Relaxed structures from a DFT study of Zn on In's site at the intrinsic stacking fault on (111) in InAs (F-43m)

They can include metastable forms, forms that only their symmetry keeps from distorting, and reference structures, such as a clean host or a free molecule. Many lattices were held, and may come from another functional. Learned potentials proposed many of the starting structures, and made any amorphous part.

A periodic cell with the fault and a point defect at one site (96 As, 95 In and 1 Zn atoms, charge -1), relaxed in r2SCAN:
192
Lattice="13.0058 -7.5089 0 0 15.0178 0 0 0 28.3332" pbc="T T T"
As 13.004 -7.509 2.648
As 6.502 -3.755 2.65
As 10.836 -3.754 2.647
As 4.334 0 2.648
As 8.67 0 2.65
As 13.004 0.001 2.65
As 2.166 3.754 2.648
As 6.502 3.755 2.648
As 10.836 3.754 2.65
As 4.334 7.51 2.65
As 8.668 7.508 2.65
As 2.166 11.263 2.647
In 8.67 -5.006 3.541
In 13.004 -5.005 3.539
In 6.501 -1.251 3.54
In 10.838 -1.252 3.541
In 4.335 2.504 3.539
In 8.668 2.502 3.542
In 13.004 2.504 3.542
In 2.166 6.257 3.54
In 6.5 6.257 3.541
In 10.837 6.258 3.54
In 4.334 10.013 3.541
In 2.166 13.765 3.539
As 8.672 -5.008 6.195
As 2.166 -1.251 6.191
As 6.501 -1.251 6.193
As 10.84 -1.253 6.195
As -0.001 2.502 6.191
As 4.333 2.502 6.191
As 8.666 2.501 6.196
As 13.004 2.507 6.196
As 2.166 6.257 6.193
As 6.498 6.255 6.195
As 10.837 6.257 6.193
As 4.334 10.016 6.195
In 10.842 -6.259 7.091
In 4.333 -2.498 7.091
In 8.669 -2.503 7.083
In 2.167 1.251 7.089
In 6.497 1.25 7.091
In 10.837 1.251 7.083
In 0.003 5.002 7.091
In 4.33 5.002 7.091
In 8.669 5.006 7.083
In 2.166 8.76 7.083
In 6.502 8.76 7.083
In 0 12.52 7.091
As 10.852 -6.264 9.741
As 4.333 -2.488 9.741
As 8.671 -2.504 9.733
As 6.488 1.245 9.741
As 2.167 1.251 9.729
As 10.837 1.251 9.734
As 0.012 4.996 9.741
As 4.323 4.996 9.741
As 8.669 5.005 9.733
As 2.167 8.761 9.733
As 6.502 8.76 9.734
As 0.001 12.53 9.741
In 6.498 -3.751 10.624
In 10.841 -3.757 10.626
In 8.664 0.002 10.624
In 6.5 3.753 10.627
In 10.843 3.758 10.624
In 0 7.502 10.624
In 4.334 7.502 10.624
In 8.676 7.511 10.624
In 2.168 11.266 10.627
In 0.015 0.009 10.684
In 4.319 0.009 10.684
In 2.168 3.736 10.684
As 10.846 -3.76 13.284
As 6.488 -3.745 13.283
As 8.654 0.006 13.283
As 0.135 0.077 13.329
As 4.201 0.078 13.329
As 2.168 3.598 13.328
As 6.496 3.749 13.284
As 10.853 3.764 13.283
As 0.002 7.49 13.283
As 4.333 7.49 13.283
As 8.687 7.516 13.283
As 2.168 11.272 13.284
In 10.9 -6.283 14.139
In 4.325 -2.438 14.139
In 6.441 1.226 14.139
In 0.052 4.964 14.139
In 4.283 4.964 14.139
In 0.01 12.58 14.14
In 8.675 -2.507 14.152
Zn 2.167 1.251 14.158
In 10.838 1.251 14.155
In 8.667 5.003 14.152
In 2.167 8.764 14.152
In 6.503 8.759 14.155
As 2.17 1.252 16.659
As 10.853 -6.264 16.812
As 4.337 -2.489 16.812
As 8.674 -2.504 16.819
As 6.493 1.245 16.812
As 10.84 1.252 16.821
As 0.014 4.998 16.812
As 4.325 4.999 16.812
As 8.671 5.005 16.819
As 2.169 8.762 16.819
As 6.505 8.76 16.821
As 0.002 12.529 16.812
In 10.849 -3.759 17.682
In 6.497 -3.747 17.69
In 0.056 0.031 17.668
In 4.284 0.031 17.668
In 8.663 0.004 17.69
In 2.17 3.693 17.668
In 6.497 3.75 17.682
In 10.849 3.762 17.69
In 0.004 7.498 17.69
In 4.336 7.498 17.69
In 8.683 7.513 17.69
In 2.17 11.273 17.682
As 10.843 -3.756 20.347
As 0.008 0.004 20.337
As 4.33 0.004 20.337
As 2.169 3.747 20.337
As 6.501 3.753 20.347
As 2.169 11.267 20.347
As 6.504 -3.754 20.351
As 8.671 0 20.351
As 10.84 3.755 20.351
As 0.001 7.508 20.351
As 4.336 7.508 20.351
As 8.673 7.509 20.351
In 8.674 -5.004 21.231
In 10.839 -1.254 21.231
In 2.169 -1.246 21.233
In 6.496 -1.246 21.224
In 0.006 2.501 21.233
In 4.332 2.501 21.233
In 8.67 2.505 21.231
In 2.169 6.248 21.224
In 6.505 6.255 21.231
In 10.848 6.263 21.225
In 0.004 10.013 21.231
In 4.334 10.013 21.231
As 8.671 -5.005 23.893
As 2.168 -1.251 23.894
As 6.501 -1.25 23.888
As 10.838 -1.251 23.893
As 0 2.503 23.894
As 4.336 2.503 23.894
As 8.671 2.504 23.893
As 2.168 6.255 23.888
As 6.504 6.257 23.893
As 10.841 6.259 23.888
As 0.001 10.012 23.893
As 4.335 10.012 23.893
In 10.839 -6.257 24.779
In 4.336 -2.502 24.779
In 8.669 -2.501 24.776
In 2.168 1.252 24.78
In 6.503 1.251 24.779
In 10.839 1.252 24.778
In 0.001 5.006 24.779
In 4.335 5.007 24.779
In 8.673 5.008 24.777
In 2.168 8.758 24.777
In 6.504 8.761 24.778
In 0 12.516 24.779
As 10.837 -6.257 27.438
As 4.335 -2.503 27.438
As 8.669 -2.502 27.436
As 2.167 1.252 27.438
As 6.503 1.251 27.438
As 10.838 1.252 27.437
As -0.001 5.007 27.438
As 4.335 5.007 27.438
As 8.671 5.007 27.436
As 2.167 8.759 27.436
As 6.502 8.76 27.437
As -0.001 12.515 27.438
In 6.503 -3.755 28.327
In 10.837 -3.754 28.325
In -0.001 0 28.326
In 4.335 0 28.326
In 8.671 0 28.327
In 2.167 3.755 28.326
In 6.503 3.755 28.325
In 10.837 3.754 28.327
In -0.001 7.51 28.327
In 4.335 7.51 28.327
In 8.67 7.509 28.327
In 2.167 11.263 28.325

A periodic cell with the fault and a point defect at one site (96 As, 95 In and 1 Zn atoms, charge -1), relaxed in r2SCAN:
192
Lattice="13.0058 -7.5089 0 0 15.0178 0 0 0 28.3332" pbc="T T T"
In 6.505 -3.755 0.003
In 10.839 -3.754 0.002
In 0.001 0 0.001
In 4.336 0 0.002
In 8.671 0 -0.002
In 2.169 3.754 0.002
In 6.502 3.754 0.003
In 10.839 3.755 0.001
In 0.001 7.511 0.003
In 4.336 7.509 -0.001
In 8.672 7.509 0.001
In 2.168 11.264 0.002
As 6.508 -3.757 2.657
As 10.84 -3.756 2.654
As 0 0 2.653
As 4.334 -0.001 2.655
As 8.671 0 2.651
As 2.166 3.753 2.654
As 6.498 3.752 2.657
As 10.839 3.756 2.654
As 0 7.514 2.657
As 4.336 7.509 2.652
As 8.673 7.508 2.654
As 2.168 11.265 2.654
In 6.503 -1.252 3.543
In 10.839 -1.251 3.543
In 8.671 2.503 3.543
In 2.168 6.257 3.543
In 6.504 6.257 3.543
In 4.336 10.012 3.543
In 8.677 -5.009 3.554
In 2.166 -1.25 3.553
In 0.001 2.5 3.553
In 4.33 2.5 3.554
In 10.841 6.259 3.553
In 0.001 10.018 3.554
As 8.686 -5.015 6.206
As 6.501 -1.252 6.194
As 10.839 -1.253 6.195
As 2.157 -1.246 6.201
As 0 2.491 6.201
As 4.32 2.494 6.206
As 8.671 2.504 6.194
As 2.167 6.256 6.195
As 6.504 6.257 6.195
As 10.848 6.263 6.201
As 0 10.029 6.206
As 4.335 10.013 6.195
In 10.848 -6.263 7.144
In 4.325 -2.497 7.081
In 8.669 -2.507 7.081
In 2.158 1.245 7.145
In 6.5 1.255 7.081
In 10.843 1.252 7.08
In 0 4.994 7.081
In 4.337 5.001 7.081
In 8.681 5.012 7.081
In 2.164 8.761 7.081
In 6.506 8.764 7.08
In 0 12.526 7.144
As 4.326 -2.499 9.731
As 8.685 -2.513 9.732
As 6.486 1.243 9.732
As 10.84 1.269 9.732
As 0 4.996 9.731
As 4.32 4.995 9.732
As 8.678 5.01 9.731
As 2.167 8.778 9.732
As 6.519 8.752 9.732
As 10.972 -6.336 9.78
As 2.032 1.173 9.781
As -0.001 12.669 9.78
In 6.499 -3.752 10.599
In 10.849 -3.82 10.589
Zn -0.001 0 10.613
In 4.273 0.023 10.59
In 8.671 0 10.605
In 2.157 3.688 10.59
In 6.506 3.756 10.599
In 10.889 3.796 10.59
In 0.001 7.504 10.599
In 4.336 7.508 10.605
In 8.732 7.532 10.59
In 2.116 11.305 10.59
As -0.001 -0.001 13.114
As 6.501 -3.754 13.266
As 10.838 -3.769 13.262
As 4.323 0.006 13.262
As 8.67 -0.001 13.271
As 2.167 3.74 13.262
As 6.504 3.755 13.266
As 10.85 3.761 13.262
As 0 7.507 13.266
As 4.335 7.508 13.271
As 8.682 7.515 13.262
As 2.155 11.27 13.262
In 10.89 -6.289 14.126
In 4.327 -2.499 14.136
In 8.677 -2.511 14.145
In 2.114 1.22 14.126
In 6.493 1.248 14.145
In 10.84 1.26 14.145
In -0.001 4.996 14.136
In 4.327 4.998 14.145
In 8.678 5.01 14.136
In 2.165 8.769 14.145
In 6.512 8.757 14.145
In -0.001 12.575 14.126
As 10.846 -6.262 16.802
As 4.336 -2.503 16.808
As 8.673 -2.504 16.814
As 2.161 1.247 16.803
As 6.501 1.25 16.814
As 10.839 1.254 16.814
As 0.001 5.006 16.808
As 4.334 5.004 16.814
As 8.671 5.006 16.808
As 2.168 8.763 16.814
As 6.506 8.759 16.814
As 0.001 12.523 16.802
In 6.503 -3.754 17.693
In 10.842 -3.761 17.689
In 0.001 0 17.703
In 4.329 0.001 17.689
In 8.671 0 17.694
In 2.165 3.748 17.689
In 6.505 3.755 17.693
In 10.843 3.761 17.689
In 0.001 7.508 17.693
In 4.336 7.509 17.694
In 8.679 7.51 17.689
In 2.164 11.27 17.689
As 6.503 -3.754 20.354
As 10.84 -3.756 20.351
As 0.001 0 20.362
As 4.335 0 20.351
As 8.671 0 20.355
As 2.167 3.753 20.351
As 6.504 3.754 20.354
As 10.839 3.756 20.351
As 0.001 7.509 20.354
As 4.336 7.509 20.355
As 8.672 7.509 20.351
As 2.168 11.265 20.351
In 8.672 -5.006 21.238
In 2.169 -1.252 21.242
In 6.502 -1.251 21.239
In 10.839 -1.253 21.239
In 0.001 2.504 21.242
In 4.335 2.503 21.238
In 8.673 2.504 21.239
In 2.168 6.256 21.239
In 6.505 6.258 21.239
In 10.838 6.257 21.242
In 0.001 10.013 21.238
In 4.335 10.013 21.239
As 8.671 -5.006 23.897
As 2.169 -1.252 23.901
As 6.503 -1.251 23.898
As 10.839 -1.252 23.898
As 0.001 2.504 23.901
As 4.336 2.503 23.897
As 8.671 2.503 23.898
As 2.168 6.257 23.898
As 6.504 6.258 23.898
As 10.838 6.257 23.9
As 0.001 10.012 23.897
As 4.336 10.012 23.898
In 10.839 -6.257 24.787
In 4.337 -2.503 24.789
In 8.671 -2.503 24.786
In 2.169 1.252 24.787
In 6.504 1.252 24.786
In 10.839 1.252 24.786
In 0.001 5.007 24.789
In 4.336 5.006 24.786
In 8.671 5.006 24.789
In 2.168 8.761 24.786
In 6.504 8.761 24.786
In 0.001 12.515 24.787
As 10.839 -6.257 27.443
As 4.337 -2.503 27.445
As 8.672 -2.503 27.442
As 2.168 1.252 27.443
As 6.503 1.252 27.442
As 10.839 1.252 27.442
As 0.001 5.007 27.445
As 4.336 5.006 27.442
As 8.67 5.005 27.445
As 2.168 8.761 27.442
As 6.504 8.761 27.442
As 0.001 12.515 27.443

A periodic cell with the fault and a point defect at one site (96 As, 95 In and 1 Zn atoms, charge -1), relaxed in r2SCAN:
192
Lattice="13.0058 -7.5089 0 0 15.0178 0 0 0 28.3332" pbc="T T T"
As 13.004 -7.509 2.645
As 10.836 -3.754 2.643
As 4.334 -0.001 2.643
As 8.668 0 2.646
As 13.004 -0.002 2.642
As 2.166 3.755 2.643
As 6.502 3.755 2.642
As 10.836 3.754 2.644
As 4.333 7.508 2.646
As 8.668 7.508 2.643
As 2.166 11.263 2.644
As 6.499 11.264 2.642
In 8.667 -5.005 3.53
In 13.004 -5.006 3.532
In 2.166 -1.252 3.532
In 6.501 -1.252 3.534
In 10.837 -1.252 3.534
In 4.335 2.503 3.53
In 8.669 2.503 3.534
In 13.004 2.501 3.53
In 2.166 6.257 3.534
In 6.501 6.257 3.534
In 10.836 6.257 3.532
In 4.334 10.012 3.534
As 8.668 -5.006 6.186
As 13.004 -5.006 6.187
As 2.166 -1.252 6.188
As 6.501 -1.252 6.19
As 10.837 -1.252 6.19
As 4.334 2.503 6.186
As 8.668 2.503 6.19
As 13.004 2.502 6.186
As 2.165 6.257 6.19
As 6.501 6.256 6.19
As 10.836 6.257 6.187
As 4.334 10.012 6.19
In 10.836 -6.257 7.077
In 4.333 -2.503 7.082
In 8.67 -2.504 7.08
In 13.004 -2.504 7.082
In 2.167 1.252 7.077
In 6.5 1.251 7.08
In 10.837 1.252 7.08
In 4.333 5.005 7.08
In 8.67 5.006 7.082
In 13.004 5.005 7.077
In 2.166 8.761 7.08
In 6.502 8.76 7.08
As 10.84 -6.258 9.727
As 4.332 -2.501 9.735
As 8.673 -2.505 9.733
As 2.166 1.251 9.727
As 6.5 1.25 9.733
As 10.838 1.255 9.733
As 0 5.003 9.735
As 4.333 5.004 9.733
As 8.673 5.008 9.735
As 2.167 8.763 9.733
As 6.506 8.759 9.733
As 0 12.517 9.727
In 6.502 -3.754 10.625
In 10.839 -3.76 10.635
In 0 0 10.631
In 4.33 0.003 10.635
In 8.671 0 10.625
In 2.167 3.749 10.635
In 6.504 3.755 10.625
In 10.843 3.758 10.635
In 0 7.508 10.625
In 4.336 7.509 10.625
In 8.676 7.511 10.635
In 2.163 11.267 10.635
As 6.503 -3.754 13.283
As 10.841 -3.77 13.292
As 0.002 0 13.279
As 4.323 0.006 13.292
As 8.672 0 13.284
As 2.168 3.739 13.292
As 6.506 3.755 13.283
As 10.852 3.763 13.292
As 0.002 7.507 13.283
As 4.337 7.509 13.284
As 8.686 7.515 13.292
As 2.157 11.273 13.292
In 10.855 -6.267 14.234
In 4.333 -2.501 14.178
In 8.676 -2.507 14.174
In 2.153 1.242 14.235
In 6.499 1.249 14.174
In 10.84 1.257 14.174
In 0.001 5.002 14.178
In 4.332 5.002 14.174
In 8.675 5.008 14.178
In 2.168 8.766 14.174
In 6.509 8.758 14.174
In 0.001 12.533 14.234
As 4.328 -2.497 16.836
As 8.687 -2.513 16.833
As 6.49 1.246 16.833
As 10.844 1.268 16.833
As 0.003 4.994 16.836
As 4.325 4.995 16.833
As 8.684 5.012 16.836
As 2.168 8.777 16.833
As 6.522 8.755 16.833
As 10.976 -6.335 16.88
As 2.035 1.173 16.881
As 0.003 12.671 16.88
In 6.501 -3.75 17.697
In 10.849 -3.82 17.685
Zn 0.001 -0.001 17.703
In 4.277 0.027 17.685
In 8.674 0.001 17.699
In 2.164 3.688 17.685
In 6.512 3.758 17.697
In 10.895 3.794 17.685
In 0.004 7.502 17.697
In 4.339 7.509 17.699
In 8.734 7.536 17.685
In 2.118 11.303 17.685
As 0.002 0 20.191
As 10.85 -3.763 20.349
As 4.326 -0.004 20.349
As 2.161 3.746 20.349
As 10.843 3.767 20.349
As 8.685 7.505 20.349
As 2.168 11.276 20.349
As 6.507 -3.756 20.356
As 8.673 0 20.357
As 6.504 3.753 20.356
As 0.003 7.511 20.356
As 4.338 7.509 20.357
In 8.682 -5.01 21.227
In 10.843 -1.262 21.226
In 2.117 -1.22 21.202
In 6.496 -1.248 21.227
In 0.003 2.441 21.202
In 4.33 2.498 21.227
In 8.682 2.51 21.227
In 2.169 6.247 21.226
In 6.516 6.262 21.226
In 10.894 6.288 21.202
In 0.003 10.021 21.227
In 4.33 10.019 21.227
As 8.674 -5.008 23.891
As 6.502 -1.251 23.889
As 10.839 -1.253 23.889
As 2.162 -1.248 23.872
As 0.001 2.495 23.872
As 4.334 2.501 23.891
As 8.673 2.503 23.889
As 2.168 6.255 23.889
As 6.505 6.258 23.889
As 10.845 6.261 23.872
As 0.001 10.014 23.891
As 4.335 10.012 23.889
In 10.845 -6.261 24.771
In 4.328 -2.498 24.763
In 8.671 -2.504 24.772
In 2.163 1.248 24.771
In 6.503 1.253 24.772
In 10.841 1.251 24.772
In 0.001 4.996 24.763
In 4.337 5.004 24.772
In 8.681 5.011 24.763
In 2.167 8.76 24.772
In 6.505 8.762 24.772
In 0.001 12.521 24.771
As 10.837 -6.258 27.432
As 8.669 -2.503 27.433
As 13.004 -2.507 27.426
As 2.166 1.251 27.432
As 6.502 1.251 27.433
As 10.837 1.25 27.433
As 4.335 5.005 27.433
As 8.672 5.007 27.426
As 13.005 5.006 27.433
As 2.166 8.759 27.433
As 6.501 8.76 27.433
As 4.331 12.516 27.426
In 6.499 -3.753 28.316
In 10.837 -3.755 28.318
In -0.001 0 28.32
In 4.334 -0.001 28.318
In 8.67 0 28.32
In 2.166 3.754 28.318
In 6.505 3.756 28.316
In 10.837 3.754 28.318
In -0.001 7.505 28.316
In 4.334 7.508 28.32
In 8.67 7.508 28.318
In 2.166 11.263 28.318

A periodic cell with the fault and a point defect at one site (96 As, 95 In and 1 Zn atoms, charge -1), relaxed in r2SCAN:
192
Lattice="13.0058 -7.5089 0 0 15.0178 0 0 0 28.3332" pbc="T T T"
As 6.502 -3.754 2.634
As 10.841 -3.756 2.635
As 0.005 0.003 2.618
As 4.33 0.003 2.618
As 8.67 0 2.634
As 2.168 3.748 2.618
As 6.501 3.753 2.635
As 10.839 3.755 2.634
As 0 7.507 2.634
As 4.335 7.508 2.634
As 8.672 7.509 2.634
As 2.168 11.266 2.635
In 8.672 -5.005 3.516
In 10.838 -1.253 3.516
In 2.168 -1.245 3.515
In 6.495 -1.247 3.508
In 0.006 2.499 3.515
In 4.33 2.499 3.515
In 8.67 2.504 3.516
In 2.168 6.248 3.508
In 6.504 6.256 3.516
In 10.847 6.262 3.508
In 0.002 10.012 3.516
In 4.334 10.012 3.516
As 8.671 -5.006 6.177
As 2.169 -1.251 6.177
As 6.502 -1.25 6.172
As 10.839 -1.251 6.177
As 0.001 2.503 6.177
As 4.336 2.503 6.177
As 8.672 2.503 6.177
As 2.168 6.255 6.172
As 6.504 6.258 6.177
As 10.841 6.259 6.172
As 0.001 10.012 6.177
As 4.336 10.012 6.177
In 10.84 -6.257 7.062
In 4.336 -2.502 7.062
In 8.669 -2.501 7.06
In 2.169 1.252 7.064
In 6.503 1.251 7.062
In 10.839 1.252 7.064
In 0.002 5.006 7.062
In 4.336 5.006 7.062
In 8.674 5.008 7.06
In 2.169 8.758 7.06
In 6.504 8.761 7.064
In 0.001 12.516 7.062
As 10.839 -6.257 9.72
As 4.337 -2.502 9.72
As 8.671 -2.502 9.719
As 2.169 1.252 9.721
As 6.504 1.252 9.72
As 10.839 1.252 9.722
As 0.001 5.007 9.72
As 4.336 5.007 9.72
As 8.672 5.007 9.719
As 2.169 8.76 9.719
As 6.504 8.761 9.722
As 0.001 12.516 9.72
In 6.505 -3.753 10.614
In 10.839 -3.753 10.612
In 0.001 0.001 10.614
In 4.337 0.001 10.614
In 8.672 0 10.614
In 2.169 3.755 10.614
In 6.505 3.755 10.612
In 10.839 3.756 10.614
In 0.002 7.51 10.614
In 4.336 7.51 10.614
In 8.672 7.509 10.614
In 2.169 11.264 10.612
As 6.504 -3.753 13.277
As 10.839 -3.754 13.276
As 0.001 0.001 13.277
As 4.336 0.001 13.277
As 8.671 0 13.278
As 2.168 3.755 13.277
As 6.503 3.755 13.276
As 10.839 3.756 13.277
As 0.002 7.51 13.277
As 4.335 7.51 13.277
As 8.672 7.509 13.278
As 2.169 11.265 13.276
In 10.839 -6.257 14.173
In 4.335 -2.502 14.173
In 8.672 -2.503 14.174
In 2.168 1.252 14.173
In 6.503 1.252 14.173
In 10.839 1.252 14.17
In 0 5.006 14.173
In 4.336 5.006 14.173
In 8.669 5.006 14.174
In 2.168 8.763 14.174
In 6.503 8.761 14.171
In 0.001 12.516 14.173
As 10.841 -6.258 16.833
As 4.336 -2.5 16.833
As 8.676 -2.505 16.835
As 2.168 1.252 16.832
As 6.501 1.251 16.833
As 10.839 1.252 16.83
As 0.003 5.005 16.833
As 4.334 5.005 16.833
As 8.667 5.004 16.835
As 2.168 8.766 16.835
As 6.504 8.761 16.83
As 0.001 12.518 16.833
In 6.504 -3.753 17.721
In 10.845 -3.757 17.731
In 0.003 0.002 17.732
In 4.334 0.002 17.732
In 8.671 0 17.721
In 2.169 3.752 17.732
In 6.498 3.752 17.732
In 10.839 3.756 17.721
In 0.002 7.509 17.721
In 4.336 7.509 17.721
In 8.672 7.509 17.721
In 2.169 11.27 17.732
As 6.502 -3.753 20.371
As 10.853 -3.764 20.383
As 0.01 0.005 20.379
As 4.325 0.005 20.379
As 8.668 -0.001 20.371
As 2.167 3.742 20.379
As 6.487 3.745 20.383
As 10.839 3.756 20.371
As 0.001 7.507 20.371
As 4.334 7.507 20.371
As 8.672 7.508 20.371
As 2.168 11.28 20.383
In 8.673 -5.003 21.257
In 10.837 -1.256 21.257
In 2.168 -1.241 21.322
In 6.493 -1.246 21.259
In 0.009 2.497 21.322
In 4.325 2.497 21.322
In 8.668 2.506 21.257
In 2.168 6.245 21.259
In 6.505 6.253 21.257
In 10.849 6.263 21.259
In 0.005 10.012 21.257
In 4.331 10.012 21.257
As 8.686 -5.013 23.909
As 10.851 -1.263 23.909
As 6.492 -1.247 23.911
As 8.654 2.495 23.91
As 2.167 6.244 23.91
As 6.489 6.246 23.909
As 10.848 6.262 23.911
As 0.002 10.028 23.909
As 4.333 10.028 23.909
As 2.167 -1.098 23.96
As 0.133 2.424 23.959
As 4.2 2.424 23.96
In 10.899 -6.233 24.763
In 4.282 -2.464 24.763
In 8.665 -2.5 24.773
Zn 2.168 1.251 24.783
In 6.441 1.276 24.763
In 10.838 1.251 24.776
In 0.008 4.94 24.763
In 4.327 4.94 24.763
In 8.676 5.008 24.773
In 2.168 8.753 24.773
In 6.503 8.76 24.777
In 0.052 12.554 24.763
As 2.167 1.25 27.273
As 10.85 -6.263 27.428
As 4.333 -2.491 27.428
As 8.672 -2.505 27.433
As 6.491 1.246 27.428
As 10.838 1.25 27.435
As 0.01 4.997 27.427
As 4.325 4.997 27.428
As 8.669 5.004 27.433
As 2.168 8.761 27.433
As 6.503 8.76 27.435
As 0.002 12.526 27.428
In 10.846 -3.76 28.304
In 6.495 -3.749 28.305
In 0.053 0.03 28.281
In 4.282 0.03 28.281
In 8.661 0.003 28.305
In 2.168 3.692 28.281
In 6.495 3.749 28.304
In 10.846 3.76 28.305
In 0.002 7.498 28.305
In 4.334 7.498 28.305
In 8.68 7.512 28.305
In 2.168 11.272 28.304

A periodic cell with the fault and a point defect at one site (96 As, 95 In and 1 Zn atoms, charge -1), relaxed in r2SCAN:
192
Lattice="13.0058 -7.5089 0 0 15.0178 0 0 0 28.3332" pbc="T T T"
As 0 0 2.477
As 6.505 -3.755 2.64
As 10.848 -3.762 2.634
As 4.324 -0.004 2.634
As 8.671 0.001 2.642
As 2.158 3.747 2.634
As 6.501 3.754 2.64
As 10.84 3.767 2.634
As 0 7.511 2.64
As 4.335 7.51 2.643
As 8.682 7.505 2.634
As 2.165 11.276 2.634
In 8.679 -5.01 3.511
In 10.841 -1.261 3.512
In 2.114 -1.22 3.486
In 6.493 -1.247 3.511
In 0 2.442 3.486
In 4.328 2.499 3.511
In 8.679 2.511 3.511
In 2.166 6.248 3.512
In 6.513 6.262 3.511
In 10.892 6.289 3.486
In 0 10.022 3.511
In 4.327 10.02 3.511
As 8.673 -5.006 6.175
As 6.502 -1.25 6.174
As 10.838 -1.252 6.174
As 2.162 -1.247 6.157
As 0 2.497 6.157
As 4.333 2.502 6.175
As 8.672 2.504 6.174
As 2.168 6.257 6.174
As 6.504 6.259 6.174
As 10.844 6.262 6.157
As 0 10.015 6.175
As 4.334 10.013 6.174
In 4.327 -2.497 7.048
In 0 4.997 7.048
In 8.679 5.012 7.048
In 10.844 -6.26 7.055
In 8.67 -2.503 7.056
In 2.162 1.249 7.055
In 6.502 1.254 7.056
In 10.84 1.253 7.056
In 4.336 5.005 7.056
In 2.166 8.762 7.056
In 6.504 8.763 7.056
In 0 12.522 7.055
As 10.839 -6.257 9.716
As 4.333 -2.501 9.71
As 8.67 -2.502 9.716
As 2.167 1.252 9.716
As 6.503 1.253 9.716
As 10.838 1.252 9.716
As 0 5.004 9.71
As 4.336 5.007 9.716
As 8.673 5.008 9.71
As 2.168 8.761 9.716
As 6.503 8.761 9.716
As 0 12.516 9.716
In 6.501 -3.752 10.604
In 10.839 -3.754 10.606
In 0 0.001 10.607
In 4.335 0.001 10.606
In 8.671 0.001 10.607
In 2.167 3.755 10.606
In 6.506 3.757 10.604
In 10.839 3.756 10.606
In 0 7.507 10.604
In 4.336 7.51 10.607
In 8.672 7.51 10.606
In 2.168 11.265 10.606
As 6.502 -3.753 13.27
As 10.838 -3.754 13.272
As 0 0.001 13.273
As 4.335 0 13.272
As 8.67 0.001 13.272
As 2.167 3.755 13.272
As 6.504 3.756 13.27
As 10.838 3.755 13.272
As 0 7.508 13.27
As 4.335 7.51 13.272
As 8.67 7.509 13.272
As 2.168 11.264 13.272
In 10.837 -6.257 14.164
In 4.335 -2.503 14.166
In 8.67 -2.503 14.164
In 2.167 1.252 14.164
In 6.502 1.252 14.164
In 10.838 1.252 14.164
In -0.001 5.007 14.166
In 4.335 5.006 14.164
In 8.67 5.006 14.166
In 2.166 8.761 14.164
In 6.503 8.761 14.164
In -0.001 12.515 14.164
As 10.838 -6.257 16.827
As 4.336 -2.503 16.829
As 8.671 -2.503 16.827
As 2.168 1.252 16.827
As 6.502 1.252 16.827
As 10.839 1.253 16.827
As 0 5.008 16.829
As 4.335 5.006 16.827
As 8.67 5.006 16.829
As 2.167 8.762 16.827
As 6.504 8.761 16.827
As 0 12.516 16.827
In 6.505 -3.755 17.72
In 10.839 -3.754 17.718
In 0 0.001 17.718
In 4.335 0.001 17.718
In 8.671 0.001 17.715
In 2.168 3.755 17.718
In 6.502 3.754 17.72
In 10.839 3.755 17.718
In 0 7.511 17.72
In 4.336 7.51 17.715
In 8.671 7.51 17.718
In 2.168 11.264 17.718
As 6.507 -3.757 20.373
As 10.84 -3.756 20.37
As 0 0 20.369
As 4.333 -0.001 20.37
As 8.67 0 20.367
As 2.165 3.753 20.37
As 6.498 3.752 20.373
As 10.838 3.757 20.37
As 0 7.515 20.373
As 4.335 7.509 20.367
As 8.672 7.508 20.37
As 2.167 11.266 20.37
In 8.676 -5.009 21.27
In 6.502 -1.251 21.259
In 10.839 -1.251 21.259
In 2.165 -1.25 21.27
In 0 2.501 21.27
In 4.33 2.5 21.27
In 8.67 2.504 21.259
In 2.167 6.258 21.259
In 6.503 6.257 21.259
In 10.84 6.259 21.27
In 0 10.019 21.27
In 4.335 10.013 21.259
As 8.686 -5.015 23.922
As 6.501 -1.252 23.91
As 10.839 -1.253 23.91
As 2.157 -1.246 23.917
As 0 2.491 23.917
As 4.32 2.494 23.922
As 8.671 2.505 23.91
As 2.166 6.256 23.91
As 6.504 6.257 23.91
As 10.848 6.263 23.917
As 0 10.03 23.922
As 4.334 10.014 23.91
In 4.325 -2.497 24.798
In 8.669 -2.507 24.796
In 6.5 1.255 24.796
In 10.843 1.252 24.796
In 0 4.994 24.798
In 4.337 5.002 24.796
In 8.681 5.012 24.799
In 2.163 8.761 24.796
In 6.505 8.764 24.796
In 10.848 -6.263 24.861
In 2.158 1.246 24.861
In 0 12.527 24.861
As 4.325 -2.497 27.45
As 8.684 -2.513 27.449
As 6.487 1.245 27.449
As 10.84 1.268 27.449
As 0 4.995 27.45
As 4.321 4.996 27.449
As 8.68 5.012 27.45
As 2.165 8.777 27.449
As 6.518 8.754 27.449
As 10.972 -6.335 27.498
As 2.033 1.174 27.499
As 0 12.67 27.498
In 6.497 -3.751 28.313
In 10.846 -3.82 28.302
Zn 0 0 28.321
In 4.275 0.026 28.302
In 8.671 0 28.317
In 2.16 3.689 28.302
In 6.508 3.758 28.313
In 10.891 3.794 28.302
In 0 7.502 28.313
In 4.335 7.509 28.317
In 8.731 7.535 28.302
In 2.115 11.303 28.302
